Relaxed surfaces of MgHg4Ti2B4Hf2 (P-3m1)

Miller indices refer to the conventional cell with roughly a = 3.1 Å, c = 22.9 Å. A slab's termination, or an adsorbate's site, needn't be the most stable one. Unless it was free, the lattice is the bulk crystal's, which may come from another functional.

A (0001) slab (4 B, 2 Hf, 4 Hg, 1 Mg and 2 Ti atoms), relaxed in PBEsol:
13
Lattice="3.1272 0 0 -1.5636 2.7082 0 0 0 35.4946" pbc="T T F"
Hg 1.564 0.903 7.451
Hf 0 0 9.91
B 1.564 0.903 11.589
B 0 1.805 11.594
Ti 0 0 13.079
Hg 1.564 0.903 15.369
Mg 0 0 17.747
Hg 0 1.805 20.126
Ti 0 0 22.416
B 1.564 0.903 23.901
B 0 1.805 23.905
Hf 0 0 25.585
Hg 0 1.805 28.044
